Relaxed structures: amorphous La66Ti34 oxide

A learned potential made each cell by melting and quenching, and DFT then relaxed it at 0 K.

A cell of the glass, with its volume free (26 La, 65 O and 13 Ti atoms), relaxed in r2SCAN+rVV10:
104
Lattice="11.5395 0 0 0 11.5395 0 0 0 11.5395" pbc="T T T"
O 0.158 10.479 0.233
O 3.564 4.1 0.439
O 0.93 3.006 0.646
O 10.102 1.532 0.722
O 8.523 9.091 0.667
O 2.514 0.625 0.786
O 5.179 7.447 0.753
O 9.219 5.074 0.913
O 6.527 4.939 0.967
La 10.214 7.291 1.651
La 9.722 11.053 1.674
La 1.918 10.294 1.926
O 7.775 2.889 1.958
O 0.276 5.501 2.033
La 2.697 2.43 2.207
La 10.633 3.282 2.154
Ti 7.934 4.912 2.152
La 4.666 5.571 2.15
La 6.41 8.998 2.417
O 4.417 10.132 2.372
O 0.549 8.319 2.51
O 7.3 0.067 2.691
O 7.871 6.7 2.702
O 5.087 2.11 3.048
Ti 6.834 1.804 3.079
O 0.016 11.065 3.183
O 3.22 4.451 3.475
O 9.148 9.273 3.511
O 0.836 3.096 3.698
O 9.074 4.422 3.742
O 2.603 0.66 3.836
O 4.624 7.343 3.829
O 9.751 1.714 3.878
La 1.274 5.449 4.137
O 6.026 5.051 4.249
La 11.25 9.086 4.55
La 4.039 10.482 4.621
O 6.291 9.656 4.829
La 0.453 1.127 4.9
O 7.32 2.049 4.896
La 8.224 10.983 4.898
Ti 8.983 2.979 5.078
La 8.341 6.449 5.119
O 10.673 6.722 5.147
Ti 5.051 6.224 5.21
La 4.037 2.856 5.335
O 1.536 7.586 5.53
O 1.517 10.345 5.974
O 3.814 5.233 6.123
O 4.654 0.526 6.21
O 8.407 4.444 6.229
O 10.368 11.043 6.219
O 10.153 2.411 6.409
O 2.101 2.224 6.533
O 0.742 5.058 6.567
O 6.228 6.707 6.567
O 8.477 8.469 6.705
O 3.892 8.78 6.677
Ti 0.097 6.715 6.789
Ti 2.135 8.707 6.887
O 7.255 11.417 6.947
O 11.173 8.656 7.051
O 5.142 2.737 7.401
La 6.199 9.112 7.354
Ti 0.087 10.511 7.511
Ti 5.972 1.016 7.634
La 6.892 4.183 7.847
La 2.906 0.555 7.944
La 0.27 3.219 7.929
O 10.185 6.566 8.043
O 1.581 7.314 8.103
O 0.418 0.682 8.199
Ti 9.408 8.484 8.242
La 9.175 0.541 8.343
La 3.56 6.012 8.372
O 1.773 9.941 8.413
O 7.357 2.001 8.593
O 5.153 11.467 8.814
O 7.98 9.738 8.898
O 10.532 9.957 8.994
O 2.579 4.284 9.42
O 5.122 7.77 9.401
O 10.121 2.118 9.597
O 5.279 4.809 9.602
O 11.221 4.648 9.726
O 8.633 7.494 9.738
O 8.352 4.792 9.756
Ti 9.924 5.882 9.778
O 3.159 1.747 9.929
La 0.962 8.785 10.275
Ti 4.132 3.385 10.384
La 6.764 6.367 10.707
Ti 7.717 9.883 10.749
O 2.794 7.119 10.756
O 8.108 0.073 10.932
La 0.506 1.168 10.908
Ti 4.228 8.286 10.942
O 5.562 2.331 10.995
La 8.173 2.553 11.019
O 11.033 6.951 10.958
O 3.108 9.731 11.087
O 5.975 9.707 11.228
La 4.629 0.208 11.292
La 1.341 5.149 11.361

A cell of the glass, with its volume free (24 La, 60 O and 12 Ti atoms), relaxed in r2SCAN+rVV10:
96
Lattice="11.2989 0 0 0 11.2989 0 0 0 11.2989" pbc="T T T"
La 0.537 5.302 0.114
O 11.148 7.586 0.181
O 1.309 10.258 0.466
O 11.173 2.797 0.589
La 3.444 11.236 0.578
La 4.228 3.747 0.846
La 8.748 3.509 0.906
O 8.395 9.827 1.129
La 4.874 7.53 1.228
La 10.403 11.068 1.185
O 2.334 6.068 1.608
La 9.16 7.63 1.743
La 1.441 8.272 1.778
O 4.751 1.462 1.968
O 8.787 1.502 1.969
O 6.991 6.612 2.042
La 6.762 0.058 2.136
O 10.333 5.481 2.105
O 4.902 9.794 2.144
Ti 0.716 2.577 2.272
O 2.445 3.085 2.387
O 0.5 0.878 2.693
O 10.826 9.209 2.663
O 5.017 4.733 2.895
O 2.482 10.233 2.872
O 7.929 4.101 3.192
Ti 6.664 5.396 3.425
O 11.12 3.425 3.579
O 4.085 7.671 3.598
La 2.916 5.5 3.805
Ti 3.833 9.515 3.817
La 3.995 1.801 4.143
Ti 10.494 5.341 4.063
O 7.131 0.716 4.299
O 9.235 6.742 4.339
La 8.841 2.256 4.408
O 0.709 6.241 4.49
La 0.584 10.482 4.488
O 4.68 10.674 5.002
O 2.698 3.571 5.128
O 6.443 6.026 5.072
O 2.13 0.804 5.202
O 2.497 9.022 5.252
O 10.468 0.825 5.478
O 10.167 4.33 5.654
O 5.132 3.107 5.89
Ti 8.995 7.702 5.947
O 10.404 8.822 5.913
La 0.814 2.558 6.039
O 7.497 8.68 5.951
La 5.258 7.549 6.312
O 3.448 5.867 6.352
La 6.726 11.12 6.416
O 7.873 2.488 6.589
La 1.217 7.594 6.624
Ti 3.539 4.04 6.797
La 3.159 10.855 7.088
Ti 6.316 3.172 7.286
O 1.056 10.062 7.449
O 3.013 1.913 7.554
O 9.353 6.746 7.595
La 10.249 10.998 7.607
O 5.278 9.687 7.765
O 1.982 4.121 7.872
La 9.428 4.116 7.904
O 7.212 4.607 8.015
O 10.931 2.119 8.114
O 3.008 8.222 8.079
O 8.115 10.775 8.082
O 6.076 1.616 8.302
O 4.624 4.037 8.336
O 5.329 7.067 8.568
O 0.642 6.843 8.993
O 10.133 8.971 9.128
Ti 2.721 2.667 9.236
La 3.236 6.038 9.232
Ti 4.48 8.92 9.301
Ti 10.029 7.155 9.38
O 3.46 10.458 9.604
La 1.222 9.194 9.736
La 6.794 5.854 9.886
O 1.52 1.612 10.006
Ti 10.857 1.897 9.959
O 9.221 2.692 10.032
O 9.854 5.3 10.043
O 10.385 0.181 10.111
Ti 5.997 1.847 10.12
La 7.837 9.742 10.079
O 4.168 1.966 10.411
O 2.466 4.143 10.497
O 8.435 7.447 10.507
O 5.749 8.78 10.634
O 3.151 8.043 10.81
O 6.472 0.378 10.977
O 6.561 3.355 11.033
O 4.859 5.709 11.054

A cell of the glass, with its volume free (24 La, 62 O and 13 Ti atoms), relaxed in r2SCAN+rVV10:
99
Lattice="11.3726 0 0 0 11.3726 0 0 0 11.3726" pbc="T T T"
O 7.076 1.944 0.109
O 1.586 2.623 0.405
O 4.747 7.746 0.464
O 3.85 10.248 0.602
O 2.568 5.304 0.666
O 6.597 10.267 0.702
O 4.243 1.505 0.862
O 8.757 8.845 0.942
Ti 0.391 0.836 1.02
Ti 1.141 6.625 1.231
O 10.394 2.084 1.275
La 8.37 0.521 1.548
Ti 5.319 9.261 1.491
O 0.311 4.847 1.626
O 10.944 7.543 1.613
O 10.632 10.856 1.588
La 5.843 3.123 1.721
Ti 1.968 3.852 1.658
La 8.231 6.557 1.696
Ti 3.539 0.278 1.95
O 1.687 0.21 2.243
O 3.745 4 2.512
O 6.519 5.172 2.515
O 2.183 7.229 2.592
O 6.146 8.059 2.646
La 4.507 6.301 2.915
O 4.807 10.478 2.902
O 1.544 2.996 3.316
La 10.068 9.303 3.312
O 7.352 2.069 3.365
La 10.629 3.426 3.435
O 3.702 1.339 3.49
O 9.073 5.046 3.625
O 8.671 7.524 3.798
O 8.122 10.716 3.815
Ti 3.269 3.425 4.307
La 5.694 0.577 4.442
La 1.523 0.623 4.748
O 5.011 3.069 4.863
O 3.012 5.161 4.857
Ti 9.795 6.259 4.897
La 1.75 7.264 4.933
La 6.801 8.325 4.942
La 7.097 4.291 5.008
O 11.364 5.24 5.045
O 10.844 10.693 5.038
O 5.814 6.164 5.104
O 10.883 7.841 5.089
O 4.04 8.282 5.146
O 10.79 2.043 5.243
La 9.087 0.561 5.721
O 2.421 2.575 5.803
O 3.631 0.186 6.021
O 1.814 9.627 6.043
O 8.694 5.911 6.253
Ti 3.668 9.667 6.32
O 5.877 10.29 6.266
O 8.523 9.64 6.627
O 6.795 3.072 7.033
La 1.251 4.227 6.965
La 10.871 9.182 7.059
La 4.552 2.285 7.159
La 4.554 6.452 7.213
O 1.91 6.661 7.293
O 6.68 7.959 7.394
O 3.53 4.307 7.717
Ti 6.958 9.755 7.675
O 3.939 8.747 7.828
O 10.444 0.012 7.968
O 7.586 0.354 8.178
O 10.754 6.985 8.215
La 1.459 0.44 8.62
La 8.42 6.636 8.622
O 1.34 2.652 8.791
O 6.268 5.644 8.905
Ti 1.01 6.949 8.895
O 1.026 9.027 8.969
Ti 9.111 0.525 9.133
O 3.481 11.193 9.221
O 9.374 2.285 9.381
O 4.978 2.493 9.402
La 7.178 3.427 9.449
O 0.996 5.184 9.445
O 9.047 8.777 9.476
O 6.353 9.701 9.512
O 3.897 6.535 9.615
La 3.19 4.036 10.016
La 3.298 8.887 10.078
O 8.974 4.961 10.312
La 5.374 0.406 10.426
Ti 5.496 6.354 10.519
La 10.85 3.677 10.568
O 8.868 10.995 10.699
O 0.553 0.105 10.76
O 7.18 7.32 10.838
Ti 7.748 9.135 10.765
O 1.296 7.509 10.943
La 10.877 9.228 11.07
O 5.431 4.739 11.262

A cell of the glass, with its volume free (24 La, 60 O and 12 Ti atoms), relaxed in r2SCAN+rVV10:
96
Lattice="11.2772 0 0 0 11.2772 0 0 0 11.2772" pbc="T T T"
Ti 1.056 0.435 0.054
O 7.049 6.524 0.291
O 7.842 3.176 0.556
Ti 2.76 6.13 0.588
O 0.432 10.098 0.639
O 9.594 7.928 0.778
O 7.001 9.275 0.85
O 4.868 2.076 0.948
O 8.122 0.332 1.345
O 4.062 4.956 1.291
O 1.005 1.286 1.787
La 9.735 2.247 1.794
La 2.647 2.977 1.822
O 10.191 4.619 1.79
La 5.456 7.432 1.893
La 5.465 11.244 1.936
La 0.778 8.318 2.068
O 2.76 7.032 2.173
La 6.267 3.811 2.25
O 4.2 9.327 2.368
La 8.878 9.527 2.717
O 1.608 4.557 3.038
O 3.487 0.36 3.269
O 7.945 3.008 3.478
O 5.876 5.87 3.462
O 10.386 7.991 3.604
O 4.339 3.037 3.776
O 10.71 2.66 3.864
O 6.84 9.066 3.864
O 1.577 9.653 3.928
O 9.813 11.238 3.866
O 6.148 0.565 4.048
La 10.929 4.997 4.021
Ti 3.395 9.671 3.973
La 0.75 0.768 4.108
La 3.269 5.586 4.185
Ti 4.226 1.439 4.697
O 3.952 8.085 4.936
Ti 6.353 10.304 5.129
O 1.245 6.644 5.22
La 8.768 1.906 5.291
O 4.417 10.529 5.383
O 2.547 1.421 5.476
La 6.439 6.814 5.535
La 11.254 8.546 5.808
O 1.731 4.087 6.021
O 10.187 4.088 6.236
O 4.465 5.487 6.19
O 8.875 7.448 6.248
O 5.037 1.68 6.349
O 7.647 10.982 6.265
O 11.071 1.526 6.471
O 6.065 8.897 6.503
O 2.25 9.448 6.745
Ti 4.012 8.961 6.797
Ti 0.479 3.297 6.931
O 7.538 2.541 7.364
La 5.31 3.734 7.354
La 2.13 6.192 7.403
La 2.59 0.501 7.586
O 6.946 5.747 7.567
O 10.246 9.951 7.725
La 9.395 5.649 7.751
La 8.129 8.941 7.803
O 0.194 7.349 7.907
La 6.347 0.699 8.057
O 3.989 7.69 8.145
O 4.428 10.349 8.079
O 1.288 2.3 8.431
O 0.579 4.623 8.539
La 10.377 0.81 8.664
O 4.351 1.746 8.906
O 3.35 4.585 8.96
La 5.692 6.121 9.546
O 9.082 7.256 9.546
O 1.073 10.953 9.459
Ti 1.923 3.703 9.601
O 9.233 4.149 9.645
O 6.573 8.37 9.6
O 6.215 3.815 9.663
La 11.183 8.821 9.739
O 8.124 1.209 9.782
Ti 7.821 3.113 10.06
La 4.41 9.305 10.098
O 8.857 9.9 10.156
O 5.875 0.024 10.562
Ti 4.144 1.373 10.679
O 2.442 2.172 10.78
O 10.839 1.38 10.899
Ti 8.039 7.984 11.012
Ti 7.717 11.037 10.992
O 4.081 7.165 11.051
O 1.592 4.586 11.245
La 10.504 5.559 11.178
O 1.153 7.167 11.237
O 3.319 11.11 11.245

A cell of the glass, with its volume free (24 La, 60 O and 12 Ti atoms), relaxed in r2SCAN+rVV10:
96
Lattice="11.3061 0 0 0 11.3061 0 0 0 11.3061" pbc="T T T"
O 0.938 9.227 0.282
O 7.602 7.099 0.417
Ti 9.679 0.49 0.499
O 0.344 3.908 0.506
La 1.756 1.574 0.737
La 4.866 10.83 0.667
La 5.225 6.906 0.839
La 9.834 8.515 0.922
O 5.571 1.887 0.993
O 8.567 1.817 1.08
La 1.601 5.78 1.079
O 7.278 9.809 1.058
Ti 4.73 3.504 1.578
O 10.412 10.762 1.741
O 3.071 8.038 1.932
O 3.838 5.239 1.998
O 0.267 7.461 2.003
Ti 1.635 9.213 2.033
O 2.597 10.863 2.052
O 3.305 2.577 2.318
La 10.075 3.694 2.417
O 0.444 2.047 2.677
O 6.036 3.755 2.843
Ti 7.171 9.531 2.782
O 6.207 7.877 3.021
O 5.678 10.757 2.99
La 7.104 1.468 3.078
O 0.71 4.963 3.09
O 8.741 8.273 3.135
O 9.052 5.606 3.536
O 0.839 9.434 3.699
O 8.244 10.75 3.744
La 10.771 0.353 3.897
O 9.054 2.262 3.977
Ti 7.79 6.819 3.953
La 3.695 0.233 4.103
La 1.976 3.491 4.235
La 11.188 6.968 4.239
La 4.071 7.203 4.166
Ti 5.489 4.089 4.648
O 6.224 5.82 4.562
O 5.037 2.16 4.683
O 1.576 0.499 5.124
O 3.884 4.806 5.117
O 3.918 9.449 5.069
O 2.1 7.392 5.293
O 0.041 2.77 5.503
O 8.076 7.306 5.676
O 0.984 5.198 5.812
O 7.277 0.858 6.045
O 10.665 8.447 6.039
La 8.524 9.747 6.007
O 6.604 3.645 6.079
La 1.474 9.467 6.197
O 10.15 0.242 6.311
Ti 5.761 1.687 6.442
La 8.953 2.444 6.388
O 4.629 0.211 6.513
O 4.712 7.45 6.603
Ti 1.07 1.506 6.658
Ti 4.776 9.399 6.746
O 2.493 2.514 6.839
Ti 0.067 4.186 6.983
O 9.675 4.793 7.142
La 6.497 6 7.053
La 2.628 6.114 7.256
O 6.506 9.44 7.306
O 1.342 0.099 7.878
O 11.181 2.43 7.932
La 10.299 7.242 8.014
O 3.551 9.641 8.017
O 5.566 2.219 8.181
O 1.264 7.949 8.2
O 4.576 5.045 8.336
O 9.183 9.321 8.27
O 0.76 4.99 8.48
La 10.376 0.051 8.724
La 3.608 0.917 8.67
O 8.767 1.821 8.893
O 7.745 6.782 8.879
La 7.118 9.407 9.638
La 10.52 3.565 9.899
O 5.977 0.075 10.003
Ti 3.98 4.582 9.972
La 2.589 8.803 10.008
La 6.902 2.264 10.205
O 3.105 3.018 10.336
Ti 8.335 6.08 10.457
O 3.17 6.165 10.496
O 10.064 6.632 10.468
O 8.366 4.277 10.607
O 2.979 11.197 10.606
O 9.139 10.502 10.669
O 11.011 1.27 10.803
O 4.933 8.686 10.767
O 5.372 4.47 11.19
